Relaxed structures from a DFT study of interstitial H in amorphous In-Ga-Zn oxide (In:Ga:Zn = 4:1:1)

They can include metastable forms and reference structures, such as a clean host or a free molecule. Learned potentials proposed many of the starting structures, and made any amorphous part.

A periodic cell (Ga12HIn48O102Zn12, charge +1), relaxed in HSE06:
175
Lattice="13.1759 0 0 0 13.1759 0 0 0 13.1759" pbc="T T T"
In 8.02 10.442 0.049
O 1.511 6.696 0.149
In 10.748 12.551 0.159
O 4.051 11.358 0.287
O 2.671 1.498 0.37
O 0.917 9.363 0.429
O 6.292 8.809 0.464
H 5.771 5.014 0.602
O 9.132 5.781 0.634
In 7.572 7.15 0.56
O 9.016 8.772 0.658
O 5.14 0.743 0.781
O 11.827 1.163 0.775
O 11.892 10.978 0.83
O 1.305 12.463 0.868
O 12.062 4.816 0.96
O 12.095 7.369 1.082
In 10.981 9.095 1.086
O 6.57 11.455 1.131
O 7.986 1.242 1.181
O 0.92 3.034 1.27
Ga 0.472 10.938 1.387
O 9.249 11.823 1.378
O 4.364 3.41 1.553
O 3.301 9.241 1.579
In 3.294 12.894 1.552
O 3.713 6.374 1.679
In 5.151 10.042 1.905
In 6.045 2.179 2.005
Ga 2.618 2.688 1.962
In 2.077 7.716 1.956
In 12.231 3.014 2.215
Zn 7.411 12.743 2.246
Ga 12.309 6.073 2.456
Zn 9.074 2.074 2.556
In 8.905 5.136 2.607
O 7.26 6.493 2.608
O 7.509 3.419 2.827
O 10.273 3.509 2.832
O 3.057 1.222 3.115
In 4.269 5.066 3.098
O 0.73 6.84 3.148
O 10.925 9.608 3.177
O 0.888 10.673 3.155
O 4.098 11.653 3.179
In 9.803 11.371 3.326
O 10.632 6.365 3.363
O 2.49 3.905 3.466
O 6.335 0.739 3.591
O 9.496 0.573 3.713
O 12.683 4.61 3.731
O 5.712 8.95 3.712
O 12.45 1.755 3.827
Ga 7.014 7.603 4.016
O 7.863 11.538 3.963
Zn 2.604 10.771 4.176
O 8.36 8.795 4.43
O 11.429 12.013 4.426
Ga 11.174 0.646 4.522
In 10.269 8.065 4.502
O 5.232 4.091 4.6
Zn 10.812 4.585 4.595
In 1.408 5.48 4.566
In 12.64 10.328 4.575
In 4.657 13.022 4.723
O 3.619 6.263 4.821
In 2.592 2.306 4.903
In 7.174 3.533 4.902
O 8.838 4.89 4.861
O 2.498 8.99 4.902
Zn 4.236 8.181 4.962
In 7.892 0.195 5.165
O 12.171 8.41 5.322
In 6.886 10.226 5.295
In 12.864 2.69 5.718
O 6.682 6.9 5.717
O 1.104 1.118 5.801
O 4.226 1.563 5.887
O 1.45 3.821 5.935
O 3.146 11.832 5.877
O 6.212 12.242 5.989
O 11.111 1.629 6.089
O 7.822 2.014 6.087
O 5.185 9.424 6.311
O 11.768 4.498 6.35
In 4.839 5.24 6.392
O 1.05 6.502 6.413
O 0.387 10.703 6.436
O 9.984 7.225 6.547
In 1.507 8.639 6.637
O 9.237 12.655 6.588
In 8.345 5.765 6.725
In 12.182 6.935 6.786
O 6.728 4.392 6.909
In 1.59 12.75 7.006
O 7.836 9.672 7.24
Zn 3.958 10.606 7.303
O 10.361 9.993 7.395
Zn 1.757 4.842 7.591
In 6.242 8.109 7.589
Ga 4.071 2.034 7.689
O 4.653 6.802 7.717
In 10.445 0.822 7.832
O 3.771 3.885 7.78
Ga 9.293 8.519 7.771
Zn 12.202 10.155 7.77
Ga 9.043 11.3 7.794
Zn 6.071 12.782 7.859
In 7.541 2.802 8.02
O 9.286 4.356 8.044
Ga 11.129 4.44 8.078
O 0.011 8.434 8.17
O 2.764 9.188 8.273
O 2.825 0.902 8.39
O 5.803 1.513 8.355
O 7.977 7.076 8.399
O 12.452 0.894 8.554
O 11.863 6.043 8.604
O 4.64 11.74 8.752
O 1.238 11.876 8.835
O 7.604 11.91 8.942
O 10.311 12.181 9.033
O 8.982 1.608 9.118
O 1.305 3.737 9.183
O 2.137 6.191 9.187
In 3.733 7.561 9.431
O 11.36 3.289 9.467
O 5.559 8.845 9.501
Zn 6.109 10.771 9.615
O 9.571 8.552 9.669
In 1.273 9.9 9.672
In 0.208 6.732 9.788
In 0.065 2.338 9.884
O 12.352 10.539 9.881
O 7.347 3.67 10.013
In 3.103 4.36 10.03
In 12.511 12.591 9.981
In 2.914 12.724 10.017
In 9.424 3.666 10.24
Ga 8.655 7.012 10.194
Zn 5.825 1.501 10.295
In 8.931 12.932 10.419
O 4.653 3.094 10.722
O 4.504 5.886 10.682
In 10.693 9.797 10.838
O 9.71 5.689 10.893
O 0.922 8.295 10.948
O 0.883 0.528 10.981
O 2.51 10.903 11
O 4.451 0.4 11.219
In 6.119 4.665 11.274
O 10.972 0.249 11.435
O 7.289 0.58 11.5
O 7.348 7.19 11.472
In 5.832 8.641 11.593
O 6.5 10.702 11.556
O 12.71 6.036 11.685
O 3.797 8.198 11.778
O 9.466 11.198 11.808
O 12.944 2.846 11.927
O 9.408 2.739 12.122
O 2.635 4.38 12.168
O 11.422 8.446 12.18
Zn 11.182 2.108 12.305
In 5.611 12.391 12.537
In 4.289 2.298 12.612
Ga 0.118 7.846 12.614
Ga 7.841 1.964 12.664
In 10.848 6.095 12.702
In 3.575 6.238 12.741
In 2.803 9.854 12.728
O 6.382 3.059 12.814
In 0.653 4.601 12.888
In 0.681 1.115 13.045
O 5.826 5.723 13.124

A periodic cell (Ga12HIn48O102Zn12, charge +1), relaxed in r2SCAN:
175
Lattice="13.1759 0 0 0 13.1759 0 0 0 13.1759" pbc="T T T"
O 5.684 5.805 0.005
O 1.452 6.662 0.128
In 7.988 10.36 0.083
In 10.703 12.516 0.142
O 4.015 11.336 0.336
O 2.663 1.474 0.384
In 7.376 7.024 0.55
O 6.254 8.806 0.491
O 0.875 9.311 0.501
O 11.784 1.138 0.743
O 8.993 5.727 0.721
O 8.949 8.654 0.704
O 5.103 0.695 0.811
O 11.85 10.952 0.868
O 1.273 12.458 0.907
O 11.987 4.75 0.961
O 12.014 7.293 1.121
In 10.919 9.053 1.123
O 7.983 1.192 1.207
O 0.862 2.978 1.219
O 6.552 11.439 1.159
Ga 0.43 10.932 1.417
O 9.217 11.778 1.395
O 4.36 3.409 1.536
O 3.346 9.097 1.531
In 3.267 12.912 1.59
O 3.419 6.185 1.769
Ga 2.589 2.725 1.914
In 1.918 7.763 1.928
In 5.106 10.058 1.922
In 6.014 2.131 1.978
In 12.149 2.923 2.166
Zn 7.4 12.701 2.282
H 2.604 4.984 2.418
Ga 12.248 5.969 2.501
Zn 9.036 2.008 2.584
In 8.789 5.065 2.669
O 6.847 6.289 2.724
In 4.854 5.211 2.843
O 7.399 3.391 2.881
O 10.198 3.445 2.853
O 2.394 4.265 3.109
O 3.079 1.394 3.164
O 0.62 6.843 3.177
O 10.902 9.581 3.217
O 0.878 10.619 3.169
O 4.02 11.671 3.225
In 9.836 11.397 3.345
O 10.558 6.273 3.388
O 6.333 0.713 3.632
O 12.506 1.62 3.73
O 12.618 4.461 3.738
O 5.674 8.981 3.736
O 9.524 0.538 3.751
O 7.877 11.507 3.993
Ga 6.896 7.565 4.057
Zn 2.532 10.804 4.271
O 8.302 8.688 4.367
In 10.232 8.007 4.512
O 11.462 11.994 4.485
Ga 11.216 0.638 4.572
O 5.002 3.943 4.551
Zn 10.734 4.506 4.611
In 1.676 5.753 4.571
In 12.617 10.254 4.596
O 3.801 6.345 4.722
In 4.653 12.98 4.803
In 2.946 2.543 4.928
O 8.74 4.809 4.867
O 2.422 8.97 4.891
In 7.015 3.41 4.951
Zn 4.201 8.268 4.993
In 7.904 0.167 5.198
O 12.151 8.316 5.313
In 6.876 10.201 5.311
In 13.011 2.844 5.432
O 1.672 4.001 5.749
O 1.315 1.37 5.804
O 6.611 6.857 5.76
O 3.077 11.876 5.944
O 4.388 1.533 5.992
O 6.232 12.212 6.046
O 11.234 1.746 6.058
O 7.821 1.98 6.148
O 11.808 4.555 6.312
O 5.126 9.465 6.339
In 4.819 5.3 6.372
O 1.114 6.538 6.456
O 0.347 10.623 6.461
O 9.941 7.19 6.552
O 9.326 12.704 6.587
In 8.306 5.731 6.726
In 1.48 8.68 6.695
In 12.18 6.849 6.777
O 6.658 4.354 6.892
In 1.545 12.975 7.079
O 7.804 9.622 7.22
O 10.332 9.978 7.384
Zn 3.906 10.651 7.363
Zn 1.797 4.869 7.564
In 6.194 8.118 7.62
O 4.561 6.846 7.707
In 10.53 0.933 7.821
Ga 4.108 2.047 7.771
O 3.781 3.896 7.763
Ga 9.259 8.495 7.769
Zn 12.17 10.108 7.79
Ga 9.109 11.346 7.79
Zn 6.087 12.786 7.902
O 9.28 4.315 8.024
Ga 11.138 4.361 8.024
In 7.513 2.807 8.075
O 13.128 8.38 8.207
O 2.751 9.215 8.317
O 12.607 0.816 8.434
O 5.819 1.496 8.438
O 7.939 7.036 8.41
O 2.811 0.981 8.485
O 11.819 5.967 8.616
O 4.649 11.76 8.801
O 1.278 11.871 8.821
O 7.646 11.88 8.935
O 10.374 12.233 9.01
O 8.982 1.599 9.131
O 1.31 3.746 9.115
O 2.094 6.19 9.199
O 11.342 3.116 9.345
In 3.687 7.56 9.481
O 5.542 8.86 9.518
Zn 6.131 10.762 9.634
O 9.575 8.508 9.66
In 1.25 9.899 9.701
In 0.127 2.296 9.819
In 0.158 6.718 9.792
O 12.334 10.51 9.87
In 12.509 12.569 9.948
In 3.111 4.364 10.028
O 7.335 3.705 10.069
In 2.918 12.721 10.06
In 9.429 3.639 10.236
Ga 8.646 6.968 10.189
Zn 5.856 1.529 10.379
In 8.951 12.931 10.411
O 4.485 5.882 10.649
O 4.678 3.112 10.733
In 10.675 9.767 10.849
O 9.696 5.651 10.934
O 0.89 0.505 10.976
O 0.877 8.29 10.976
O 2.453 10.916 11.056
O 4.452 0.408 11.256
O 10.979 0.233 11.408
In 6.135 4.726 11.425
O 7.303 0.548 11.52
O 7.339 7.156 11.457
In 5.795 8.593 11.607
O 6.49 10.672 11.574
O 12.627 6.021 11.694
O 3.742 8.186 11.754
O 9.453 11.176 11.828
O 12.93 2.837 11.858
O 9.421 2.728 12.139
O 2.621 4.324 12.182
O 11.385 8.44 12.225
Zn 11.192 2.085 12.251
In 4.265 2.347 12.625
Ga 0.051 7.8 12.61
In 5.595 12.364 12.556
Ga 7.862 1.934 12.683
In 2.774 9.821 12.75
In 10.761 6.05 12.782
In 3.597 6.201 12.786
O 6.395 2.999 12.859
In 0.613 4.586 12.863
In 0.664 1.103 13.038

A periodic cell (Ga12HIn48O102Zn12, charge +1), relaxed in HSE06:
175
Lattice="13.1759 0 0 0 13.1759 0 0 0 13.1759" pbc="T T T"
In 7.954 10.311 0.048
O 1.463 6.682 0.124
In 10.716 12.529 0.189
O 4.014 11.366 0.35
O 2.663 1.502 0.372
O 6.234 8.822 0.536
O 0.907 9.348 0.463
In 7.48 7.125 0.565
O 9.049 5.791 0.724
O 5.114 0.71 0.826
O 11.795 1.164 0.775
O 11.868 10.96 0.874
O 1.267 12.484 0.93
O 12.015 4.81 0.962
O 8.925 8.766 0.981
O 12.047 7.359 1.105
In 10.921 9.086 1.139
O 7.971 1.241 1.198
O 0.879 3.021 1.228
O 6.57 11.44 1.152
Ga 0.451 10.934 1.422
O 9.233 11.826 1.417
O 4.401 3.405 1.549
O 3.615 6.292 1.629
O 3.304 9.22 1.613
In 3.255 12.92 1.581
Ga 2.62 2.77 1.882
In 2.014 7.739 1.892
In 5.138 10.057 1.937
In 6.033 2.144 2.028
In 12.197 3.008 2.201
H 2.536 5.056 2.287
Zn 7.443 12.711 2.25
Ga 12.279 6.057 2.474
Zn 9.068 2.046 2.577
In 8.812 5.1 2.654
O 6.907 6.318 2.689
O 10.243 3.501 2.846
O 7.484 3.378 2.871
O 2.452 4.381 3.002
In 4.735 5.243 2.958
O 2.936 1.397 3.114
O 0.692 6.884 3.135
O 10.941 9.604 3.246
O 0.871 10.653 3.19
O 4.032 11.707 3.22
In 9.826 11.373 3.344
O 10.585 6.333 3.37
O 6.339 0.689 3.62
O 9.506 0.565 3.748
O 12.677 4.6 3.734
O 12.453 1.738 3.807
O 5.698 8.97 3.756
Ga 6.944 7.564 4.045
O 7.891 11.501 4.013
Zn 2.567 10.763 4.219
O 8.333 8.694 4.418
In 1.525 5.608 4.53
In 10.268 8.038 4.513
O 11.449 12.015 4.453
Ga 11.187 0.643 4.56
O 5.189 4.041 4.554
Zn 10.784 4.587 4.581
In 12.621 10.3 4.617
O 3.73 6.295 4.718
In 4.721 12.928 4.808
In 7.133 3.479 4.941
O 8.791 4.87 4.871
In 2.59 2.149 4.98
Zn 4.227 8.203 5.026
O 2.477 8.983 4.963
In 7.909 0.164 5.19
O 12.196 8.342 5.325
In 6.916 10.176 5.323
In 12.87 2.752 5.628
O 1.569 3.81 5.694
O 6.657 6.867 5.759
O 1.045 1.117 5.892
O 4.27 1.494 5.911
O 3.127 11.816 5.925
O 11.142 1.646 6.113
O 7.808 1.979 6.118
O 6.253 12.191 6.053
O 11.776 4.493 6.342
In 4.827 5.236 6.349
O 1.09 6.442 6.421
O 5.192 9.424 6.358
O 9.976 7.173 6.528
O 0.365 10.695 6.48
O 9.245 12.659 6.628
In 1.476 8.632 6.684
In 8.314 5.746 6.753
In 12.19 6.865 6.776
O 6.694 4.36 6.918
In 1.538 12.707 7.053
O 7.848 9.631 7.249
O 10.363 10 7.273
Zn 3.944 10.58 7.35
Zn 1.789 4.797 7.528
O 4.567 6.824 7.632
In 6.226 8.077 7.632
Ga 4.079 2 7.714
O 3.741 3.851 7.705
Ga 9.335 8.503 7.717
Zn 12.168 10.122 7.816
Ga 9.045 11.274 7.802
In 10.45 0.807 7.854
Zn 6.081 12.727 7.929
In 7.521 2.769 8.044
O 9.261 4.324 8.045
Ga 11.106 4.39 8.067
O 13.143 8.383 8.16
O 2.728 9.178 8.317
O 2.829 0.866 8.402
O 5.796 1.472 8.382
O 7.98 7.075 8.441
O 12.438 0.833 8.585
O 11.833 5.989 8.595
O 4.634 11.695 8.804
O 1.24 11.858 8.89
O 7.592 11.833 8.976
O 8.965 1.569 9.134
O 1.303 3.643 9.07
O 10.29 12.12 9.063
O 2.048 6.156 9.177
In 3.683 7.504 9.405
O 11.32 3.241 9.457
O 9.814 8.475 9.542
O 5.536 8.755 9.538
In 1.268 9.895 9.731
Zn 6.08 10.689 9.685
In 0.142 6.734 9.79
In 0.041 2.312 9.874
O 12.34 10.514 9.895
O 7.297 3.618 10.036
In 3.034 4.319 10.02
In 12.503 12.561 10.033
In 2.932 12.704 10.041
In 9.382 3.662 10.249
Ga 8.74 7.103 10.21
Zn 5.841 1.499 10.327
In 8.904 12.882 10.436
O 4.435 5.819 10.533
O 4.601 3.058 10.728
In 10.661 9.792 10.851
O 0.86 0.525 11.012
O 9.616 5.67 10.957
O 0.824 8.296 10.965
O 2.48 10.914 11.061
O 4.463 0.376 11.249
In 6.052 4.619 11.318
O 10.944 0.203 11.458
O 7.287 0.555 11.524
O 7.774 7.804 11.582
In 5.807 8.485 11.646
O 6.414 10.644 11.607
O 12.618 6.045 11.691
O 3.733 8.182 11.751
O 9.417 11.141 11.848
O 12.911 2.853 11.901
O 9.398 2.738 12.131
O 2.584 4.393 12.149
O 11.328 8.452 12.238
Zn 11.163 2.081 12.288
In 4.312 2.251 12.625
Ga 0.05 7.835 12.631
In 5.598 12.348 12.573
Ga 7.838 1.95 12.672
O 5.845 6.119 12.739
In 3.618 6.219 12.688
O 6.369 3.032 12.812
In 10.771 6.086 12.756
In 2.816 9.84 12.761
In 0.601 4.62 12.86
In 0.658 1.127 13.063

A periodic cell (Ga12HIn48O102Zn12, charge +1), relaxed in r2SCAN:
175
Lattice="13.1759 0 0 0 13.1759 0 0 0 13.1759" pbc="T T T"
O 5.709 5.696 0.015
In 7.999 10.307 0.036
O 1.402 6.738 0.212
O 4.118 11.431 0.324
In 10.564 12.641 0.259
O 2.756 1.54 0.383
O 9.032 8.536 0.375
O 6.276 8.767 0.509
O 0.91 9.384 0.494
H 5.64 4.931 0.611
O 9.003 5.626 0.618
In 7.478 7.034 0.585
O 11.96 11.121 0.724
O 11.817 1.197 0.784
O 1.376 12.529 0.945
O 5.358 0.805 0.96
O 8.526 0.828 0.961
O 11.975 4.819 0.953
In 10.897 9.284 1.027
O 11.923 7.418 1.072
O 0.872 3.031 1.229
O 6.639 11.443 1.158
O 4.299 3.593 1.408
Ga 0.466 11.018 1.402
O 9.432 11.26 1.368
In 3.367 12.959 1.586
O 3.636 6.549 1.727
O 3.261 9.381 1.687
Ga 2.585 2.841 1.874
In 5.174 10.068 1.949
In 1.959 7.866 1.996
In 12.164 2.968 2.176
Zn 7.186 12.923 2.188
Ga 12.226 6.091 2.411
Zn 9.056 1.932 2.491
In 5.535 2.271 2.557
In 8.824 5.001 2.585
O 7.492 3.168 2.745
O 7.118 6.36 2.655
O 10.217 3.404 2.869
O 3.343 1.45 3.061
In 4.296 5.21 3.064
O 0.619 6.878 3.145
O 10.947 9.566 3.182
O 0.883 10.665 3.164
O 4.092 11.698 3.24
O 10.559 6.276 3.349
O 2.483 4.014 3.413
In 9.71 11.283 3.411
O 9.478 0.461 3.704
O 6.314 0.677 3.722
O 12.645 4.564 3.688
O 5.7 8.926 3.743
O 12.447 1.677 3.784
Ga 6.993 7.557 4.022
O 7.763 11.506 3.991
O 5.202 3.753 4.25
Zn 2.601 10.727 4.157
O 8.356 8.756 4.371
Ga 11.163 0.589 4.51
In 1.295 5.46 4.513
In 10.271 8.005 4.468
O 11.387 11.95 4.477
Zn 10.782 4.523 4.57
In 12.618 10.281 4.572
O 8.789 4.833 4.827
O 2.477 8.922 4.847
In 2.727 2.416 4.898
In 7.187 3.438 4.866
O 3.793 6.227 4.881
In 4.65 12.92 4.898
Zn 4.242 8.186 5.002
In 7.898 0.125 5.215
O 12.171 8.351 5.319
In 6.867 10.177 5.334
O 1.224 1.125 5.721
In 12.903 2.639 5.651
O 6.669 6.89 5.745
O 4.278 1.549 5.941
O 1.467 3.829 5.909
O 3.115 11.768 5.937
O 11.139 1.59 6.077
O 7.875 1.97 6.102
O 6.227 12.192 6.119
O 11.768 4.467 6.302
O 1.067 6.482 6.377
O 5.14 9.415 6.356
O 0.381 10.655 6.449
In 4.828 5.256 6.468
O 9.955 7.189 6.534
In 1.485 8.636 6.63
O 9.268 12.61 6.621
In 8.317 5.739 6.695
O 6.666 4.328 6.798
In 12.168 6.883 6.782
In 1.567 12.79 7.043
O 7.827 9.629 7.253
O 10.356 9.949 7.433
Zn 3.937 10.602 7.392
Zn 1.741 4.859 7.58
In 6.224 8.111 7.647
Ga 4.075 2.036 7.738
In 10.472 0.805 7.849
O 3.764 3.887 7.762
O 4.638 6.804 7.791
Ga 9.283 8.472 7.786
Zn 12.203 10.13 7.787
Ga 9.045 11.267 7.839
In 7.54 2.78 8.009
O 9.258 4.316 7.991
Ga 11.111 4.372 8.026
Zn 6.08 12.787 7.965
O 13.15 8.376 8.17
O 2.74 9.188 8.288
O 2.804 0.936 8.435
O 5.799 1.517 8.407
O 7.955 7.023 8.404
O 12.512 0.828 8.519
O 11.825 5.974 8.595
O 4.62 11.753 8.827
O 1.276 11.88 8.864
O 7.601 11.875 8.983
O 8.969 1.577 9.125
O 1.306 3.717 9.14
O 10.317 12.144 9.074
O 2.082 6.184 9.164
O 11.326 3.197 9.401
In 3.663 7.57 9.479
O 5.523 8.854 9.539
O 9.485 8.556 9.705
In 1.284 9.921 9.716
Zn 6.096 10.762 9.669
In 0.15 6.756 9.785
O 12.361 10.522 9.843
In 0.072 2.317 9.859
O 7.318 3.703 9.951
In 12.508 12.579 10.036
In 3.058 4.378 10.078
In 2.926 12.773 10.086
In 9.405 3.661 10.243
Ga 8.602 6.986 10.205
Zn 5.879 1.617 10.354
In 8.927 12.945 10.454
O 4.439 5.94 10.72
O 4.652 3.17 10.766
In 10.639 9.877 10.798
O 9.688 5.696 10.906
O 0.912 0.53 11.005
O 0.973 8.283 10.958
O 2.495 10.951 11.067
O 4.493 0.463 11.291
In 6.152 4.773 11.267
O 7.202 6.991 11.425
O 10.964 0.246 11.458
O 7.268 0.59 11.524
In 5.784 8.587 11.623
O 6.467 10.648 11.593
O 12.606 6.111 11.685
O 9.383 11.23 11.803
O 12.931 2.857 11.894
O 3.744 8.243 11.856
O 9.421 2.744 12.112
O 2.519 4.46 12.169
O 11.48 8.615 12.16
Zn 11.185 2.107 12.284
Ga 0.07 7.911 12.609
In 5.697 12.427 12.553
In 4.458 2.324 12.691
O 6.498 3.091 12.741
Ga 7.894 1.929 12.758
In 10.739 6.188 12.759
In 3.477 6.274 12.792
In 2.812 9.932 12.805
In 0.545 4.657 12.856
In 0.712 1.139 13.063

A periodic cell (Ga12HIn48O102Zn12, charge +1), relaxed in HSE06:
175
Lattice="13.1759 0 0 0 13.1759 0 0 0 13.1759" pbc="T T T"
In 7.983 10.374 0.084
O 1.428 6.754 0.178
O 4.058 11.423 0.325
In 10.55 12.668 0.29
O 2.707 1.531 0.362
O 9.016 8.663 0.537
O 6.273 8.788 0.516
O 0.883 9.409 0.465
H 5.69 4.961 0.593
O 9.039 5.694 0.622
In 7.514 7.094 0.583
O 11.815 1.211 0.786
O 5.267 0.827 0.907
O 8.519 0.932 0.94
O 11.988 4.795 0.928
O 11.857 11.102 0.852
O 11.955 7.366 1.035
In 10.948 9.195 1.031
O 1.312 12.53 0.951
O 0.872 3.042 1.242
O 6.567 11.461 1.173
O 4.287 3.545 1.413
Ga 0.424 11.01 1.409
O 9.244 11.558 1.461
O 3.269 9.309 1.635
In 3.316 12.953 1.573
O 3.634 6.472 1.723
Ga 2.581 2.81 1.88
In 1.981 7.807 1.971
In 5.141 10.068 1.95
In 12.172 2.957 2.185
Zn 7.445 12.799 2.21
Ga 12.232 6.069 2.399
Zn 9.053 1.969 2.498
In 5.585 2.223 2.513
In 8.836 5.028 2.574
O 7.188 6.419 2.644
O 7.5 3.206 2.735
O 10.229 3.439 2.842
O 3.285 1.411 3.052
In 4.271 5.146 3.08
O 0.645 6.84 3.124
O 10.945 9.54 3.162
O 0.873 10.648 3.163
O 4.052 11.687 3.222
O 10.572 6.285 3.338
O 2.468 3.988 3.437
In 9.743 11.232 3.425
O 9.464 0.5 3.724
O 6.347 0.624 3.659
O 12.63 4.57 3.653
O 5.728 8.954 3.744
O 12.415 1.693 3.814
Ga 7.022 7.586 4.025
O 7.826 11.495 4.041
O 5.217 3.675 4.186
Zn 2.587 10.718 4.178
O 8.386 8.776 4.393
Ga 11.145 0.575 4.519
In 1.234 5.404 4.512
In 10.273 7.988 4.464
O 11.385 11.935 4.473
Zn 10.776 4.507 4.56
In 12.624 10.273 4.574
In 7.183 3.465 4.846
O 8.785 4.849 4.82
In 4.674 12.909 4.845
In 2.693 2.371 4.883
O 3.903 6.206 4.888
O 2.522 8.913 4.883
Zn 4.288 8.175 5.007
In 7.898 0.143 5.215
O 12.162 8.346 5.293
In 6.893 10.181 5.353
O 1.21 1.085 5.731
In 12.888 2.575 5.704
O 6.723 6.938 5.759
O 4.24 1.51 5.916
O 1.436 3.784 5.904
O 3.147 11.759 5.928
O 11.144 1.523 6.11
O 7.824 1.989 6.089
O 6.225 12.2 6.093
O 11.765 4.399 6.283
O 1.064 6.465 6.353
O 5.184 9.409 6.371
O 0.399 10.611 6.43
In 4.838 5.271 6.513
O 9.979 7.196 6.543
In 1.509 8.623 6.635
In 8.325 5.759 6.689
O 9.231 12.624 6.651
O 6.67 4.351 6.777
In 12.186 6.92 6.779
In 1.645 12.777 7.038
O 7.849 9.646 7.269
O 10.366 9.971 7.438
Zn 3.958 10.58 7.387
Zn 1.74 4.816 7.575
Ga 4.079 2.025 7.708
O 3.761 3.873 7.731
In 6.255 8.123 7.672
O 4.68 6.814 7.821
Ga 9.308 8.486 7.788
Zn 12.215 10.136 7.782
In 10.432 0.794 7.875
Ga 9.032 11.269 7.854
Zn 6.078 12.779 7.945
In 7.529 2.801 8
O 9.264 4.33 7.962
Ga 11.112 4.38 8.002
O 13.164 8.374 8.155
O 2.741 9.17 8.3
O 2.831 0.912 8.423
O 5.798 1.524 8.392
O 7.984 7.048 8.411
O 12.442 0.86 8.586
O 11.887 5.957 8.553
O 4.618 11.75 8.816
O 1.266 11.885 8.842
O 7.588 11.882 8.996
O 8.947 1.601 9.125
O 10.283 12.147 9.106
O 1.325 3.682 9.151
O 2.102 6.17 9.165
O 11.318 3.254 9.415
In 3.684 7.562 9.491
O 5.53 8.861 9.555
O 9.533 8.567 9.701
In 1.279 9.929 9.702
Zn 6.079 10.783 9.696
In 0.174 6.748 9.77
In 0.037 2.341 9.878
O 7.327 3.805 9.903
O 12.358 10.545 9.853
In 3.049 4.371 10.091
In 12.489 12.592 10.051
In 2.908 12.757 10.078
In 9.394 3.696 10.215
Ga 8.62 7.021 10.218
Zn 5.816 1.548 10.34
In 8.901 12.941 10.472
O 4.446 5.914 10.72
O 4.624 3.136 10.763
In 10.642 9.894 10.815
O 9.703 5.715 10.895
O 0.952 8.291 10.929
O 0.879 0.529 11.006
O 2.478 10.941 11.055
O 4.46 0.424 11.285
In 6.122 4.724 11.264
O 10.936 0.235 11.493
O 7.253 0.602 11.516
O 7.263 7.108 11.463
In 5.795 8.625 11.64
O 6.452 10.685 11.622
O 12.636 6.099 11.668
O 3.758 8.233 11.84
O 9.382 11.221 11.841
O 12.92 2.858 11.904
O 9.408 2.784 12.075
O 2.524 4.474 12.168
O 11.482 8.628 12.165
Zn 11.158 2.112 12.289
Ga 0.076 7.905 12.584
In 5.651 12.435 12.594
Ga 7.883 1.963 12.721
In 4.421 2.313 12.692
O 6.468 3.096 12.713
In 10.779 6.094 12.733
In 3.507 6.27 12.788
In 2.791 9.913 12.787
In 0.565 4.647 12.859
In 0.687 1.139 13.056
O 5.745 5.713 13.162
